Relaxed structures from a DFT study of Os on Al's site in Al (Fm-3m)

They can include metastable forms and reference structures, such as a clean host or a free molecule. Learned potentials proposed many of the starting structures, and made any amorphous part.

A periodic cell (Al215Os), relaxed in r2SCAN:
216
Lattice="0 11.9864 11.9864 11.9864 0 11.9864 11.9864 11.9864 0" pbc="T T T"
Os 0 0 0
Al 1.946 1.946 0
Al 3.993 3.993 0
Al 5.993 5.993 0
Al 7.994 7.994 0
Al 10.041 10.041 0
Al 1.946 0 1.946
Al 0 1.946 1.946
Al 11.986 10.041 1.946
Al 10.041 11.986 1.946
Al 5.99 3.995 2.001
Al 3.995 5.99 2.001
Al 7.991 5.996 2.001
Al 5.996 7.991 2.001
Al 3.993 0 3.993
Al 5.99 2.001 3.995
Al 0 3.993 3.993
Al 3.984 3.984 3.984
Al 7.99 3.997 3.997
Al 2.001 5.99 3.995
Al 5.993 5.993 3.999
Al 9.985 5.996 3.995
Al 3.997 7.99 3.997
Al 8.002 8.002 3.984
Al 11.986 7.994 3.993
Al 5.996 9.985 3.995
Al 10.009 10.009 3.969
Al 13.964 10.009 3.969
Al 7.994 11.986 3.993
Al 11.986 11.986 4.029
Al 10.009 13.964 3.969
Al 13.964 13.964 3.969
Al 5.993 0 5.993
Al 3.995 2.001 5.99
Al 7.991 2.001 5.996
Al 2.001 3.995 5.99
Al 5.993 3.999 5.993
Al 9.985 3.995 5.996
Al 0 5.993 5.993
Al 3.999 5.993 5.993
Al 7.987 5.993 5.993
Al 11.986 5.993 5.993
Al 2.001 7.991 5.996
Al 5.993 7.987 5.993
Al 9.985 7.991 5.99
Al 3.995 9.985 5.996
Al 7.991 9.985 5.99
Al 11.986 9.986 5.998
Al 5.993 11.986 5.993
Al 9.986 11.986 5.998
Al 13.987 11.986 5.998
Al 11.986 13.987 5.998
Al 7.994 0 7.994
Al 5.996 2.001 7.991
Al 3.997 3.997 7.99
Al 8.002 3.984 8.002
Al 11.986 3.993 7.994
Al 2.001 5.996 7.991
Al 5.993 5.993 7.987
Al 9.985 5.99 7.991
Al 0 7.994 7.994
Al 3.984 8.002 8.002
Al 7.99 7.99 7.99
Al 11.986 7.988 7.988
Al 5.99 9.985 7.991
Al 9.987 9.987 7.988
Al 13.986 9.987 7.988
Al 3.993 11.986 7.994
Al 7.988 11.986 7.988
Al 11.986 11.986 7.993
Al 15.985 11.986 7.988
Al 9.987 13.986 7.988
Al 13.986 13.986 7.988
Al 11.986 15.985 7.988
Al 10.041 0 10.041
Al 11.986 1.946 10.041
Al 5.996 3.995 9.985
Al 10.009 3.969 10.009
Al 13.964 3.969 10.009
Al 3.995 5.996 9.985
Al 7.991 5.99 9.985
Al 11.986 5.998 9.986
Al 5.99 7.991 9.985
Al 9.987 7.988 9.987
Al 13.986 7.988 9.987
Al 0 10.041 10.041
Al 3.969 10.009 10.009
Al 7.988 9.987 9.987
Al 11.986 9.987 9.987
Al 15.985 9.987 9.987
Al 20.003 10.009 10.009
Al 1.946 11.986 10.041
Al 5.998 11.986 9.986
Al 9.987 11.986 9.987
Al 13.986 11.986 9.987
Al 17.974 11.986 9.986
Al 3.969 13.964 10.009
Al 7.988 13.986 9.987
Al 11.986 13.986 9.987
Al 15.985 13.986 9.987
Al 20.003 13.964 10.009
Al 9.987 15.985 9.987
Al 13.986 15.985 9.987
Al 11.986 17.974 9.986
Al 10.009 20.003 10.009
Al 13.964 20.003 10.009
Al 10.041 1.946 11.986
Al 7.994 3.993 11.986
Al 11.986 4.029 11.986
Al 5.993 5.993 11.986
Al 9.986 5.998 11.986
Al 13.987 5.998 11.986
Al 3.993 7.994 11.986
Al 7.988 7.988 11.986
Al 11.986 7.993 11.986
Al 15.985 7.988 11.986
Al 1.946 10.041 11.986
Al 5.998 9.986 11.986
Al 9.987 9.987 11.986
Al 13.986 9.987 11.986
Al 17.974 9.986 11.986
Al 4.029 11.986 11.986
Al 7.993 11.986 11.986
Al 11.986 11.986 11.986
Al 15.98 11.986 11.986
Al 19.943 11.986 11.986
Al 5.998 13.987 11.986
Al 9.987 13.986 11.986
Al 13.986 13.986 11.986
Al 17.974 13.987 11.986
Al 7.988 15.985 11.986
Al 11.986 15.98 11.986
Al 15.985 15.985 11.986
Al 9.986 17.974 11.986
Al 13.987 17.974 11.986
Al 11.986 19.943 11.986
Al 10.009 3.969 13.964
Al 13.964 3.969 13.964
Al 11.986 5.998 13.987
Al 9.987 7.988 13.986
Al 13.986 7.988 13.986
Al 3.969 10.009 13.964
Al 7.988 9.987 13.986
Al 11.986 9.987 13.986
Al 15.985 9.987 13.986
Al 20.003 10.009 13.964
Al 5.998 11.986 13.987
Al 9.987 11.986 13.986
Al 13.986 11.986 13.986
Al 17.974 11.986 13.987
Al 3.969 13.964 13.964
Al 7.988 13.986 13.986
Al 11.986 13.986 13.986
Al 15.985 13.986 13.986
Al 20.003 13.964 13.964
Al 9.987 15.985 13.986
Al 13.986 15.985 13.986
Al 17.983 15.982 13.987
Al 11.986 17.974 13.987
Al 15.982 17.983 13.987
Al 19.977 17.977 13.987
Al 10.009 20.003 13.964
Al 13.964 20.003 13.964
Al 17.977 19.977 13.987
Al 11.986 7.988 15.985
Al 9.987 9.987 15.985
Al 13.986 9.987 15.985
Al 7.988 11.986 15.985
Al 11.986 11.986 15.98
Al 15.985 11.986 15.985
Al 9.987 13.986 15.985
Al 13.986 13.986 15.985
Al 17.983 13.987 15.982
Al 11.986 15.985 15.985
Al 15.983 15.983 15.983
Al 19.989 15.97 15.97
Al 13.987 17.983 15.982
Al 17.98 17.98 15.986
Al 21.972 17.977 15.982
Al 15.97 19.989 15.97
Al 19.976 19.976 15.983
Al 17.977 21.972 15.982
Al 11.986 9.986 17.974
Al 9.986 11.986 17.974
Al 13.987 11.986 17.974
Al 11.986 13.987 17.974
Al 15.982 13.987 17.983
Al 19.977 13.987 17.977
Al 13.987 15.982 17.983
Al 17.98 15.986 17.98
Al 21.972 15.982 17.977
Al 15.986 17.98 17.98
Al 19.974 17.98 17.98
Al 13.987 19.977 17.977
Al 17.98 19.974 17.98
Al 21.972 19.977 17.983
Al 15.982 21.972 17.977
Al 19.977 21.972 17.983
Al 11.986 11.986 19.943
Al 10.009 10.009 20.003
Al 13.964 10.009 20.003
Al 10.009 13.964 20.003
Al 13.964 13.964 20.003
Al 17.977 13.987 19.977
Al 15.97 15.97 19.989
Al 19.976 15.983 19.976
Al 13.987 17.977 19.977
Al 17.98 17.98 19.974
Al 21.972 17.983 19.977
Al 15.983 19.976 19.976
Al 19.989 19.989 19.989
Al 17.983 21.972 19.977
Al 17.977 15.982 21.972
Al 15.982 17.977 21.972
Al 19.977 17.983 21.972
Al 17.983 19.977 21.972
